Relaxed structures from a DFT study of the (110) twin boundary in β-Ga2O3

They can include metastable forms and reference structures, such as a clean host or a free molecule. Learned potentials proposed many of the starting structures, and made any amorphous part.

One form of the boundary (52 Ga and 78 O atoms), relaxed in r2SCAN:
130
Lattice="5.8091 0 0 -1.4623 6.1424 0 0.0001 -0.7518 38.3571" pbc="T T T"
O 4.309 0.048 0.013
Ga 1.364 1.826 0.466
O 1.581 3.768 0.96
O 4.192 3.877 0.986
Ga -0.005 4.721 1.212
Ga 4.351 0.665 1.746
O 0.154 1.516 1.951
O 2.766 1.625 1.98
Ga 2.98 3.572 2.464
O 0.039 5.334 2.944
O 2.841 5.437 2.971
Ga 1.366 1.073 3.395
O 1.582 3.029 3.898
O 4.192 3.134 3.92
Ga -0.006 3.967 4.183
Ga 4.343 -0.09 4.713
O 0.153 0.751 4.869
O 2.758 0.879 4.904
Ga 2.972 2.852 5.374
O 0.026 4.561 5.926
O 2.873 4.7 5.965
Ga 1.362 0.298 6.294
O 1.533 2.309 6.768
O 4.198 2.361 6.829
Ga -0.043 3.218 7.22
Ga 2.948 5.324 7.735
O 0.189 0.104 7.81
O 2.814 0.171 7.751
Ga 2.857 2.066 8.134
O 3.017 3.821 8.867
O -0.028 3.747 8.988
Ga 1.361 0.01 9.356
O 1.822 1.803 9.714
Ga 1.492 3.631 10.232
O 1.451 5.517 10.22
Ga 4.396 3.631 10.419
O 4.356 5.517 10.43
O 4.726 1.803 10.937
Ga 4.266 0.01 11.295
O 2.877 3.747 11.664
O 0.112 3.821 11.784
Ga -0.048 2.066 12.517
O 3.094 0.104 12.841
O -0.091 0.171 12.899
Ga 0.043 5.325 12.917
Ga 2.862 3.218 13.431
O 1.293 2.362 13.821
O 4.437 2.309 13.882
Ga 4.267 0.297 14.356
O 2.931 4.561 14.726
O -0.032 4.701 14.686
Ga 0.067 2.852 15.275
O -0.146 0.879 15.746
O 3.058 0.75 15.781
Ga 1.438 -0.09 15.94
Ga 2.898 3.968 16.47
O 1.287 3.134 16.729
O 4.486 3.029 16.752
Ga 4.271 1.071 17.253
O 2.944 5.333 17.711
O -0.064 5.439 17.683
Ga 0.075 3.573 18.182
O 3.06 1.514 18.697
O -0.139 1.625 18.668
Ga 1.447 0.668 18.911
Ga 2.9 4.723 19.446
O 4.486 3.766 19.689
O 1.287 3.877 19.66
Ga 4.272 1.817 20.175
O 1.403 0.057 20.646
O 4.41 -0.049 20.674
Ga 0.075 4.32 21.104
O 3.06 2.256 21.628
O -0.14 2.361 21.605
Ga 1.449 1.423 21.887
Ga 2.909 5.48 22.417
O 4.493 4.512 22.611
O 1.289 4.64 22.576
Ga 4.279 2.538 23.082
O 1.416 0.83 23.631
O 4.379 0.69 23.671
Ga 0.08 5.094 24.001
O 3.054 3.029 24.536
O -0.09 3.081 24.475
Ga 1.485 2.173 24.926
Ga 4.304 0.066 25.44
O 4.438 5.22 25.458
O 1.253 5.286 25.516
Ga 4.394 3.324 25.84
O 4.235 1.57 26.573
O 1.47 1.644 26.693
Ga 0.081 5.381 27.062
O -0.38 3.588 27.42
O -0.009 -0.126 27.927
Ga -0.05 1.759 27.938
O 2.895 -0.126 28.137
Ga 2.855 1.76 28.125
O 2.525 3.588 28.643
Ga 2.986 5.381 29.001
O 4.375 1.644 29.369
O 1.33 1.57 29.49
Ga 1.49 3.324 30.223
O 4.158 5.286 30.547
Ga 1.399 0.066 30.622
O 1.533 5.22 30.606
Ga 4.389 2.173 31.137
O 0.149 3.029 31.528
O 2.814 3.081 31.589
Ga 2.985 5.093 32.063
O 1.474 0.691 32.392
O 4.321 0.829 32.431
Ga 1.375 2.539 32.983
O 1.589 4.512 33.453
O 4.194 4.639 33.489
Ga 0.004 5.481 33.644
Ga 4.353 1.424 34.174
O 0.155 2.257 34.437
O 2.765 2.362 34.459
Ga 2.981 4.317 34.962
O 1.505 -0.046 35.386
O 4.308 0.056 35.413
Ga 1.367 1.818 35.893
O 1.581 3.766 36.377
O 4.192 3.875 36.406
Ga -0.005 4.725 36.611
Ga 4.352 0.669 37.145
O 0.155 1.513 37.371
O 2.766 1.622 37.397
Ga 2.982 3.565 37.891
O 0.038 5.343 38.344

One form of the boundary (52 Ga and 78 O atoms), relaxed in r2SCAN:
130
Lattice="5.8091 0 0 -1.4623 6.1424 0 0.0165 -0.7561 37.9638" pbc="T T T"
O 4.308 0.046 0.02
Ga 1.365 1.825 0.468
O 1.583 3.767 0.961
O 4.193 3.875 0.982
Ga -0.004 4.72 1.2
Ga 4.353 0.663 1.755
O 0.156 1.515 1.954
O 2.767 1.626 1.983
Ga 2.983 3.572 2.464
O 0.044 5.335 2.93
O 2.845 5.433 2.977
Ga 1.37 1.068 3.397
O 1.577 3.023 3.908
O 4.189 3.143 3.92
Ga -0.009 3.977 4.171
Ga 2.896 6.045 4.723
O 0.17 0.735 4.872
O 2.772 0.869 4.903
Ga 2.962 2.837 5.376
O 0.063 4.579 5.914
O 2.875 4.687 5.976
Ga 1.385 0.312 6.317
O 4.248 2.366 6.749
O 1.581 2.245 6.819
Ga 0.018 3.206 7.158
O 0.112 0.14 7.768
O 2.793 0.159 7.817
Ga 2.889 5.257 7.755
Ga 3.15 1.958 8.171
O 2.582 3.689 8.793
O -0.311 3.702 8.893
Ga 0.922 0.193 9.454
O 3.876 1.757 9.957
Ga 1.14 3.626 10.143
O 3.757 5.504 10.114
Ga 4.045 3.626 10.314
O 0.852 5.504 10.344
O 0.972 1.755 10.492
Ga 3.826 0.197 10.997
O 2.595 3.696 11.563
O -0.319 3.686 11.661
Ga 0.253 1.956 12.283
O 5.707 0.157 12.64
O 3.025 0.138 12.686
Ga -0.008 5.255 12.698
Ga 2.93 3.203 13.299
O 4.493 2.242 13.636
O 1.35 2.362 13.706
Ga 4.299 0.308 14.137
O 2.975 4.576 14.542
O -0.02 4.685 14.478
Ga 0.064 2.836 15.078
O 3.084 0.731 15.581
O -0.125 0.867 15.551
Ga 1.461 -0.099 15.731
Ga 2.904 3.976 16.287
O 4.49 3.022 16.545
O 1.292 3.142 16.533
Ga 4.283 1.064 17.054
O 2.957 5.333 17.531
O -0.053 5.434 17.478
Ga 0.086 3.572 17.987
O 3.068 1.513 18.495
O -0.131 1.625 18.469
Ga 1.455 0.666 18.7
Ga 2.908 4.72 19.264
O 4.495 3.761 19.495
O 1.295 3.874 19.469
Ga 4.278 1.814 19.977
O 1.407 0.053 20.433
O 4.416 -0.047 20.486
Ga 0.08 4.322 20.91
O 3.071 2.245 21.431
O -0.127 2.365 21.419
Ga 1.459 1.41 21.677
Ga 2.902 5.485 22.233
O 4.488 4.519 22.412
O 1.28 4.655 22.383
Ga 4.299 2.55 22.886
O 1.388 0.81 23.422
O 4.384 0.701 23.486
Ga 0.064 5.078 23.827
O 3.013 3.024 24.258
O -0.13 3.144 24.328
Ga 1.433 2.183 24.665
Ga 4.371 0.131 25.265
O -1.344 5.229 25.324
O 1.339 5.248 25.278
Ga 4.11 3.431 25.681
O 4.682 1.7 26.303
O 1.768 1.69 26.401
Ga 0.537 5.189 26.967
O 3.392 3.631 27.472
O 3.512 -0.118 27.62
Ga 0.319 1.76 27.65
O 0.607 -0.118 27.85
Ga 3.223 1.76 27.821
O 0.487 3.629 28.007
Ga 3.442 5.193 28.51
O 4.675 1.684 29.071
O 1.781 1.697 29.171
Ga 1.213 3.428 29.793
O 1.57 5.227 30.147
Ga 1.475 0.129 30.209
O 4.252 5.247 30.196
Ga 4.345 2.181 30.806
O 2.782 3.142 31.145
O 0.116 3.021 31.215
Ga 2.979 5.074 31.647
O 1.488 0.699 31.988
O 4.3 0.807 32.05
Ga 1.402 2.549 32.588
O 1.591 4.517 33.061
O 4.193 4.651 33.092
Ga 1.468 -0.659 33.241
Ga 4.372 1.41 33.793
O 0.174 2.243 34.044
O 2.786 2.363 34.055
Ga 2.993 4.318 34.567
O 1.518 -0.047 34.986
O 4.319 0.051 35.034
Ga 1.38 1.814 35.499
O 1.596 3.76 35.981
O 4.207 3.871 36.01
Ga 0.011 4.723 36.209
Ga 4.367 0.666 36.763
O 0.17 1.511 36.982
O 2.78 1.619 37.003
Ga 2.999 3.561 37.496
O 0.055 5.34 37.944

One form of the boundary (104 Ga and 156 O atoms), relaxed in r2SCAN:
260
Lattice="5.8091 0 0 2.8844 12.2847 0 -1.4612 5.3885 38.2378" pbc="T T T"
O 4.305 0.043 0.015
O 2.849 6.195 0.008
Ga 1.365 1.833 0.466
Ga 5.71 7.961 0.468
O 1.583 3.775 0.968
O 4.192 3.884 0.989
O 5.926 9.903 0.952
O 2.73 10.011 0.979
Ga 5.805 4.723 1.227
Ga 4.341 10.86 1.197
Ga 4.342 0.663 1.746
Ga 2.896 6.812 1.742
O 5.953 1.519 1.941
O 2.761 1.632 1.986
O 4.509 7.654 1.962
O 7.115 7.762 1.976
Ga 2.98 3.582 2.467
Ga 7.328 9.705 2.46
O 4.379 11.477 2.925
O 5.854 5.336 2.961
O 2.857 5.447 2.975
O 7.171 11.568 2.959
Ga 1.345 1.075 3.382
Ga 5.728 7.212 3.414
O 1.562 3.039 3.904
O 4.185 3.146 3.931
O 5.935 9.157 3.9
O 2.734 9.27 3.907
Ga 4.345 10.099 4.148
Ga 5.79 3.989 4.223
Ga 2.922 6.067 4.715
Ga 7.191 12.182 4.7
O 0.115 0.744 4.836
O 2.728 0.877 4.891
O 4.548 6.885 4.914
O 1.333 7.023 4.913
Ga 2.934 2.845 5.359
Ga 7.342 8.98 5.385
O 4.417 10.717 5.879
O 7.199 10.824 5.944
O 5.82 4.572 5.981
O 2.881 4.699 5.955
Ga 4.192 12.574 6.261
Ga 5.781 6.468 6.366
O 1.449 2.282 6.746
O 4.108 2.35 6.826
O 5.986 8.419 6.848
O 2.852 8.557 6.767
Ga 5.686 3.183 7.229
Ga 4.432 9.389 7.172
Ga 2.957 5.299 7.713
Ga 7.213 11.414 7.72
O 2.996 12.332 7.74
O 1.43 6.355 7.752
O 5.636 12.426 7.768
O 4.532 6.297 7.867
Ga 2.763 2.045 8.121
Ga 1.764 8.133 8.19
O 2.795 3.82 8.835
O 7.096 9.872 8.841
O 4.238 9.908 8.933
O 5.527 3.613 9.007
Ga 4.128 12.271 9.303
Ga 5.311 6.363 9.575
O 1.677 1.774 9.655
O 2.54 7.928 9.975
Ga 1.255 3.606 10.159
O 1.009 5.518 10.208
Ga 5.68 9.786 10.245
Ga 2.776 9.786 10.348
O 2.682 11.647 10.271
O 5.588 11.647 10.318
Ga 4.159 3.605 10.43
O 3.914 5.517 10.382
O 5.443 7.928 10.616
O 4.581 1.773 10.935
Ga 2.407 6.362 11.014
Ga 7.032 12.272 11.287
O 2.623 3.613 11.583
O 7.143 9.905 11.659
O 5.699 3.819 11.754
O 4.192 9.874 11.751
Ga 4.668 8.134 12.401
Ga -0.141 2.043 12.468
O 1.628 6.296 12.722
O 4.336 6.355 12.838
O 2.73 12.425 12.822
Ga 5.862 5.298 12.874
Ga 4.309 11.415 12.876
O 5.901 12.331 12.851
Ga 2.782 3.182 13.36
Ga 1.528 9.389 13.42
O 3.083 8.419 13.741
O 1.204 2.347 13.762
O 4.354 2.28 13.844
O 5.757 8.559 13.825
Ga 2.879 6.467 14.221
Ga 7.097 12.573 14.33
O 2.917 4.57 14.609
O 5.786 4.695 14.631
O 1.512 10.716 14.714
O 4.295 10.828 14.652
Ga 0.029 2.841 15.228
Ga 4.439 8.984 15.207
O 1.645 6.883 15.672
O 4.24 7.023 15.675
O 2.707 13.159 15.702
O 5.905 13.026 15.757
Ga 5.829 6.064 15.869
Ga 4.286 12.183 15.902
Ga 2.887 3.988 16.367
Ga 1.442 10.101 16.446
O 4.467 3.035 16.689
O 1.283 3.141 16.653
O 3.033 9.16 16.687
O 5.638 9.276 16.686
Ga 2.829 7.212 17.168
Ga 7.133 13.353 17.211
O 2.955 5.335 17.628
O 5.762 5.442 17.607
O 4.267 11.577 17.647
O 1.472 11.475 17.675
Ga 0.077 3.574 18.114
Ga 4.423 9.712 18.134
O 1.607 7.656 18.613
O 4.214 7.767 18.604
O 2.739 13.91 18.611
O 5.933 13.796 18.656
Ga 5.803 6.814 18.832
Ga 4.32 12.949 18.874
Ga 2.912 4.724 19.364
Ga 1.43 10.859 19.406
O 4.494 3.763 19.627
O 1.299 3.877 19.581
O 3.018 9.906 19.633
O 5.625 10.017 19.624
Ga 2.809 7.961 20.104
Ga 7.155 14.099 20.124
O 2.966 6.096 20.591
O 5.76 6.198 20.563
O 1.47 12.232 20.63
O 4.277 12.338 20.61
Ga 0.099 4.32 21.027
Ga 4.404 10.461 21.07
O 2.766 14.639 21.549
O 1.595 8.397 21.551
O 4.2 8.513 21.551
O 5.95 14.532 21.584
Ga 5.79 7.572 21.792
Ga 4.345 13.685 21.87
Ga 2.946 5.49 22.335
Ga 1.404 11.609 22.369
O 4.526 4.514 22.536
O 1.328 4.647 22.481
O 2.992 10.65 22.563
O 5.588 10.791 22.566
Ga 2.794 8.689 23.031
Ga 7.203 14.832 23.009
O 5.72 6.957 23.524
O 2.938 6.845 23.585
O 1.446 12.978 23.606
O 4.315 13.103 23.629
Ga 0.136 5.1 23.908
Ga 4.354 11.206 24.017
O 1.476 9.114 24.413
O 2.878 15.393 24.394
O 4.15 9.254 24.496
O 6.028 15.326 24.476
Ga 5.704 8.284 24.818
Ga 4.451 14.491 24.877
O 4.502 5.248 25.416
O 1.332 5.342 25.387
Ga 2.924 6.259 25.362
O 2.897 11.318 25.4
Ga 1.37 12.375 25.364
O 5.604 11.378 25.516
Ga 2.564 9.539 25.837
Ga 7.374 15.63 25.77
O 3.041 7.799 26.487
O 1.533 13.854 26.484
O 0.09 7.768 26.579
O 4.61 14.06 26.655
Ga 0.201 5.401 26.951
Ga 4.826 11.311 27.224
O 2.651 15.9 27.303
O 1.789 9.745 27.622
Ga 3.073 14.068 27.808
O 1.645 6.026 27.92
Ga 4.457 7.887 27.89
O 3.318 12.156 27.856
O 4.551 6.026 27.966
Ga 1.552 7.887 27.993
O 6.223 12.156 28.03
Ga 5.978 14.068 28.079
O 4.692 9.745 28.263
O 5.555 15.9 28.583
Ga 1.922 11.31 28.663
Ga 3.105 5.402 28.934
O 1.705 14.06 29.231
O 2.995 7.766 29.305
O 0.137 7.802 29.396
O 4.438 13.853 29.403
Ga 5.469 9.541 30.048
Ga 4.469 15.628 30.117
O 2.7 11.377 30.371
O 1.597 5.247 30.47
O 4.236 5.341 30.497
Ga 0.019 6.259 30.518
O 5.802 11.318 30.486
Ga 4.275 12.374 30.525
Ga 1.547 14.49 31.009
Ga 2.8 8.284 31.066
O 1.246 9.254 31.39
O 3.124 15.323 31.412
O 4.38 9.116 31.471
O 5.783 15.392 31.491
Ga 1.451 11.205 31.872
Ga 3.04 5.099 31.977
O 0.033 6.849 32.294
O 4.351 12.974 32.283
O 1.412 13.102 32.257
O 2.815 6.956 32.359
Ga -0.11 8.693 32.853
Ga 4.298 14.828 32.879
O 5.899 10.65 33.325
O 2.685 10.788 33.324
O 4.505 16.796 33.347
O 7.117 16.929 33.402
Ga 0.042 5.491 33.538
Ga 4.31 11.607 33.522
Ga 1.442 13.684 34.015
Ga 2.887 7.574 34.089
O 4.498 8.403 34.331
O 1.297 8.516 34.338
O 3.047 14.527 34.306
O 5.671 14.635 34.334
Ga 1.504 10.462 34.824
Ga 5.887 16.598 34.855
O 0.061 6.105 35.279
O 2.854 6.196 35.313
O 4.375 12.226 35.262
O 1.379 12.338 35.276
Ga -0.096 7.969 35.777
Ga 4.252 14.091 35.771
O 0.117 9.911 36.262
O 2.723 10.019 36.276
O 4.472 16.041 36.252
O 1.279 16.154 36.297
Ga 4.337 10.861 36.495
Ga 2.891 17.01 36.491
Ga 2.892 6.813 37.041
Ga 1.427 12.95 37.011
O 3.04 13.789 37.248
O 4.502 7.663 37.258
O 1.307 7.77 37.286
O 5.65 13.898 37.27
Ga 1.523 9.712 37.77
Ga 5.868 15.84 37.771
O 4.384 11.478 38.23
O 2.927 17.631 38.223

One form of the boundary (44 Ga and 66 O atoms), relaxed in r2SCAN:
110
Lattice="5.8091 0 0 -1.4623 6.1424 0 1.423 1.958 32.7647" pbc="T T T"
Ga 3.623 4.083 0.322
O -0.581 4.966 0.419
O 2.061 5.083 0.528
Ga 3.73 0.858 1.071
O 0.79 2.681 1.411
O 3.563 2.715 1.552
Ga 0.647 4.567 1.846
O 2.328 0.33 2.409
O 4.939 0.508 2.562
Ga 0.776 1.316 2.647
Ga 3.63 3.273 3.323
O -0.607 4.226 3.27
O 2.119 4.344 3.474
Ga 2.37 6.284 4.088
O 0.895 2.004 4.361
Ga 0.594 3.898 4.645
O 3.665 2.014 4.684
O 0.929 5.702 5.226
O 3.728 5.88 5.493
Ga 0.994 0.668 5.626
O -0.448 3.611 6.156
Ga 3.868 2.482 6.552
O 2.375 3.657 6.983
Ga 2.95 5.436 7.118
O 3.435 0.818 7.345
O 0.902 1.366 7.342
Ga 0.583 3.31 7.665
O 4.75 2.776 8.369
Ga 2.077 0.67 8.645
O 0.716 4.922 8.904
O 3.58 5.277 8.917
Ga 3.772 3.519 9.675
O 0.884 1.318 10.029
O 3.368 1.416 10.047
Ga 3.56 6.71 10.088
Ga 0.728 4.536 10.717
O 2.321 3.612 10.984
O 4.954 3.701 11.112
Ga 2.083 1.63 11.524
O 3.561 6.044 11.872
O 0.752 5.892 11.971
Ga 3.694 4.201 12.49
O 3.476 2.223 12.942
O 0.878 2.098 12.954
Ga 5.064 1.252 13.122
Ga 0.705 5.312 13.71
O 2.296 4.368 13.948
O 4.902 4.483 13.959
Ga 2.086 2.414 14.44
O 0.752 6.688 14.932
O 3.559 6.79 14.871
Ga 3.691 4.929 15.398
O 0.87 2.865 15.883
O 3.477 2.976 15.876
Ga 5.066 2.019 16.095
Ga 0.704 6.081 16.67
O 2.293 5.124 16.889
O 4.9 5.235 16.881
Ga 2.079 3.171 17.366
O 5.017 1.412 17.832
O 2.211 1.311 17.894
Ga 3.684 5.686 18.325
O 0.868 3.617 18.806
O 3.474 3.732 18.817
Ga 5.065 2.788 19.054
Ga 0.706 6.848 19.643
O 2.294 5.877 19.823
O 4.892 6.002 19.811
Ga 2.076 3.899 20.275
O 5.017 2.208 20.794
O 2.209 2.057 20.892
Ga 3.687 6.471 21.241
O 0.816 4.399 21.653
O 3.449 4.488 21.78
Ga 5.042 3.564 22.048
Ga 2.21 1.39 22.676
O 2.402 6.685 22.718
O 4.886 6.782 22.735
Ga 1.997 4.581 23.09
O 2.189 2.823 23.847
O 5.054 3.178 23.861
Ga 3.692 7.43 24.12
O 1.02 5.324 24.395
Ga 5.187 4.79 25.099
O 4.868 6.734 25.422
O 2.335 7.283 25.419
Ga 2.819 2.665 25.647
O 3.394 4.443 25.782
Ga 1.902 5.618 26.213
O 6.217 4.489 26.609
Ga 4.775 7.433 27.139
O 2.042 2.22 27.271
O 4.841 2.399 27.539
Ga 5.176 4.202 28.12
O 2.105 6.086 28.081
O 4.875 6.096 28.404
Ga 3.4 1.816 28.677
O 3.651 3.757 29.291
Ga 2.14 4.828 29.442
O 6.377 3.874 29.495
Ga 4.994 6.784 30.117
O 0.83 7.592 30.202
O 3.442 7.77 30.356
Ga 5.123 3.533 30.918
O 2.206 5.385 31.212
O 4.98 5.419 31.353
Ga 2.04 7.243 31.694
O 3.709 3.017 32.237
O 6.35 3.134 32.346
Ga 2.147 4.017 32.443
